Relaxed structures: Fm-3m Li2Te(110) on I4/mmm Ca4Sb2O(001)

3 cells of Li2Te(110) on 4 of Ca4Sb2O(001), with [001] along [1-10]; the film is strained by +2.1% and −3.8% in the plane and +0.3% along its normal. The learned potential PET-MAD placed the film on the substrate, for up to three pairs of terminations. DFT then relaxed up to 6 Å on each side of the interface, with the rest of the substrate held and the rest of the film rigid, and the same atoms of each slab alone.

The interface (48 Ca, 48 Li, 12 O, 24 Sb and 24 Te atoms), relaxed in r2SCAN+rVV10:
156
Lattice="4.679 4.679 0 -9.358 9.358 0 0 0 53.76" pbc="T T F"
Ca 0 0 6.8
Ca -4.679 4.679 6.8
Ca 0 4.679 6.8
Ca -4.679 9.357 6.8
Sb 2.336 2.341 7.036
Sb -2.343 7.02 7.036
Sb 2.336 7.02 7.036
Sb -2.343 11.699 7.036
Ca 0.001 2.338 9.326
Ca -2.341 4.676 9.325
O 0 4.677 9.269
Ca 2.338 4.676 9.325
O 4.679 4.677 9.269
Ca -4.678 7.017 9.326
Ca 0.001 7.017 9.326
Ca -7.02 9.355 9.325
O -4.679 9.356 9.269
Ca -2.341 9.355 9.325
O 0 9.356 9.269
Ca -4.678 11.696 9.326
Sb -2.339 2.34 11.593
Sb 2.339 2.339 11.593
Sb -7.018 7.018 11.593
Sb -2.339 7.019 11.593
Ca 0 0 12.015
Ca -4.679 4.679 12.015
Ca 0 4.679 12.015
Ca -4.679 9.358 12.015
Ca -2.339 2.34 14.769
Ca 2.339 2.339 14.769
Ca -7.019 7.019 14.769
Ca -2.339 7.019 14.769
Sb 0 0 15.191
Sb -4.679 4.679 15.191
Sb 0 4.679 15.191
Sb -4.679 9.358 15.191
O -2.339 2.34 17.456
Ca 0 2.339 17.456
O 2.339 2.339 17.456
Ca -2.339 4.679 17.456
Ca 2.339 4.679 17.456
O -7.018 7.018 17.456
Ca -4.679 7.019 17.456
O -2.339 7.019 17.456
Ca 0 7.019 17.456
Ca -7.019 9.358 17.456
Ca -2.34 9.358 17.456
Ca -4.679 11.697 17.456
Sb 0 0 19.72
Sb -4.679 4.679 19.72
Sb 0 4.679 19.72
Sb -4.679 9.358 19.72
Ca -2.339 2.34 20.142
Ca 2.339 2.339 20.142
Ca -7.018 7.018 20.142
Ca -2.339 7.019 20.142
Ca 0 0 22.896
Ca -4.679 4.679 22.896
Ca 0 4.679 22.896
Ca -4.679 9.358 22.896
Sb -2.339 2.34 23.318
Sb 2.339 2.339 23.318
Sb -7.018 7.018 23.318
Sb -2.339 7.019 23.318
O -4.668 4.691 25.302
Ca -4.674 6.984 25.548
O 0.011 0.016 25.614
Ca -0.002 2.338 25.576
Ca -2.378 4.686 25.567
Ca 2.339 4.673 25.581
Ca 0.003 7.063 25.578
O -4.681 9.327 25.631
Ca -7.016 9.353 25.576
Ca -2.297 9.363 25.563
Ca -4.677 11.691 25.567
O -0.021 4.668 25.68
Sb 2.28 6.982 27.837
Sb -2.26 7.099 27.842
Sb -2.401 11.65 27.836
Sb -6.932 11.72 27.911
Ca 0.018 0.055 28.142
Ca -0.09 4.687 28.099
Ca -4.647 9.251 28.084
Ca -4.517 4.961 28.826
Li 2.706 6.424 30.604
Li -3.064 12.309 30.619
Li -2.36 7.21 30.654
Li -6.095 10.45 30.835
Te -2.124 4.465 31.136
Te -5.073 7.608 31.099
Te 0.622 0.883 31.171
Li 0.38 3.521 31.401
Li -4.026 5.639 32.631
Li 1.432 7.7 33.235
Te -1.306 8.328 33.217
Li -1.907 11.117 33.194
Te -4.595 11.306 33.199
Li 2.028 2.187 33.284
Te 1.677 5.007 33.255
Li -0.957 5.581 33.332
Li -4.054 8.703 33.324
Li 4.344 4.588 33.396
Te 0.918 1.177 35.565
Li 0.547 3.925 35.566
Te -2.202 4.296 35.565
Li 2.849 6.228 35.565
Li -2.572 7.044 35.566
Te -5.321 7.416 35.565
Li -0.27 9.348 35.565
Li -5.692 10.164 35.566
Li -3.39 12.467 35.565
Li 2.069 2.329 37.865
Li 4.446 4.705 37.866
Te 1.698 5.076 37.865
Li -1.05 5.449 37.865
Li 1.327 7.824 37.866
Te -1.422 8.196 37.865
Li -4.169 8.568 37.865
Li -1.792 10.944 37.866
Te -4.541 11.315 37.865
Te 0.918 1.177 40.165
Li 0.547 3.925 40.166
Te -2.202 4.296 40.165
Li 2.849 6.228 40.165
Li -2.572 7.044 40.166
Te -5.321 7.416 40.165
Li -0.27 9.348 40.165
Li -5.692 10.164 40.166
Li -3.39 12.467 40.165
Li 2.069 2.329 42.464
Li 4.446 4.705 42.465
Te 1.698 5.076 42.464
Li -1.05 5.449 42.464
Li 1.327 7.824 42.465
Te -1.422 8.196 42.464
Li -4.169 8.568 42.464
Li -1.792 10.944 42.465
Te -4.541 11.315 42.464
Li 0.565 3.94 44.748
Li -2.554 7.059 44.748
Li -5.674 10.178 44.748
Te 0.919 1.175 44.781
Te -2.201 4.294 44.781
Li 2.828 6.207 44.754
Te -5.32 7.414 44.781
Li -0.291 9.326 44.754
Li -3.41 12.446 44.754
Li 2.217 2.472 46.862
Li 4.3 4.556 46.867
Li -0.902 5.592 46.862
Li 1.181 7.676 46.867
Li -4.021 8.711 46.862
Li -1.939 10.795 46.867
Te 1.699 5.072 47.028
Te -1.421 8.192 47.028
Te -4.54 11.311 47.028

The strained slab of Fm-3m Li2Te(110) alone (48 Li and 24 Te atoms), relaxed in r2SCAN+rVV10:
72
Lattice="4.679 4.679 0 -9.358 9.358 0 0 0 30.24" pbc="T T F"
Te 0.928 1.176 7.108
Te -2.196 4.3 7.108
Te -5.313 7.423 7.109
Li -1.675 1.696 7.28
Li 0.408 3.781 7.276
Li -4.799 4.819 7.275
Li -2.712 6.904 7.28
Li -7.916 7.934 7.275
Li -5.83 10.024 7.276
Li 2.058 2.317 9.383
Li 4.472 4.724 9.386
Te 1.706 5.081 9.355
Li -1.059 5.435 9.382
Li 1.351 7.846 9.384
Te -1.413 8.201 9.355
Li -4.178 8.557 9.384
Li -1.766 10.964 9.386
Te -4.533 11.32 9.356
Te 0.925 1.183 11.67
Li 0.554 3.931 11.671
Te -2.195 4.303 11.67
Li 2.856 6.235 11.67
Li -2.565 7.051 11.671
Te -5.314 7.422 11.67
Li -0.263 9.354 11.67
Li -5.685 10.17 11.671
Li -3.383 12.473 11.67
Li 2.076 2.336 13.969
Li 4.453 4.711 13.97
Te 1.705 5.083 13.969
Li -1.043 5.455 13.969
Li 1.334 7.83 13.97
Te -1.415 8.202 13.969
Li -4.162 8.574 13.969
Li -1.785 10.95 13.97
Te -4.534 11.321 13.969
Te 0.925 1.183 16.269
Li 0.554 3.931 16.27
Te -2.195 4.303 16.269
Li 2.856 6.235 16.269
Li -2.565 7.051 16.27
Te -5.314 7.422 16.269
Li -0.263 9.354 16.269
Li -5.685 10.17 16.27
Li -3.383 12.473 16.269
Li 2.076 2.336 18.569
Li 4.453 4.711 18.57
Te 1.705 5.083 18.569
Li -1.043 5.455 18.569
Li 1.334 7.83 18.57
Te -1.415 8.202 18.569
Li -4.162 8.574 18.569
Li -1.785 10.95 18.57
Te -4.534 11.321 18.569
Te 0.926 1.181 20.885
Li 0.572 3.946 20.852
Te -2.194 4.301 20.885
Li 2.835 6.213 20.858
Li -2.547 7.066 20.852
Te -5.313 7.42 20.885
Li -0.284 9.333 20.858
Li -5.667 10.185 20.852
Li -3.403 12.452 20.858
Li 2.224 2.479 22.966
Li 4.307 4.563 22.971
Li -0.895 5.598 22.966
Li 1.188 7.682 22.971
Li -4.014 8.717 22.966
Li -1.932 10.802 22.971
Te 1.706 5.079 23.132
Te -1.414 8.198 23.132
Te -4.533 11.318 23.132
